Relaxed crystal structures

Ta2N (P42/mnm), relaxed in r2SCAN:
{"group": "P4_2/mnm", "cell": {"a": 5.16, "c": 3.045}, "sites": [["N", "2a", 0, 0, 0], ["Ta", "4f", 0.2845, 0.2845, 0]]}

V2H (P42/mnm), relaxed in r2SCANh:
{"group": "P4_2/mnm", "cell": {"a": 4.457, "c": 2.872}, "sites": [["H", "2a", 0, 0, 0], ["V", "4f", 0.27, 0.27, 0]]}

V2C (P42/mnm), relaxed in r2SCAN:
{"group": "P4_2/mnm", "cell": {"a": 4.714, "c": 2.977}, "sites": [["C", "2a", 0, 0, 0], ["V", "4f", 0.2974, 0.2974, 0]]}

Nb2B (P42/mnm), relaxed in r2SCAN:
{"group": "P4_2/mnm", "cell": {"a": 5.28, "c": 3.296}, "sites": [["B", "2a", 0, 0, 0], ["Nb", "4f", 0.2957, 0.2957, 0]]}

Zr2C (P42/mnm), relaxed in r2SCAN:
{"group": "P4_2/mnm", "cell": {"a": 5.503, "c": 3.407}, "sites": [["C", "2a", 0, 0, 0], ["Zr", "4f", 0.2979, 0.2979, 0]]}

V2O (P42/mnm), relaxed in r2SCAN:
{"group": "P4_2/mnm", "cell": {"a": 4.833, "c": 2.879}, "sites": [["O", "2a", 0, 0, 0], ["V", "4f", 0.284, 0.284, 0]]}

V2O (P42/mnm), no spin, relaxed in r2SCAN:
{"group": "P4_2/mnm", "cell": {"a": 4.913, "c": 2.649}, "sites": [["O", "2a", 0, 0, 0], ["V", "4f", 0.2787, 0.2787, 0]]}

Cr2N (P21/c), relaxed in r2SCAN:
{"group": "P2_1/c", "cell": {"a": 2.827, "b": 4.534, "c": 5.602, "beta": 118.8}, "sites": [["Cr", "4e", 0.3434, 0.2419, 0.3324], ["N", "2a", 0, 0, 0]]}
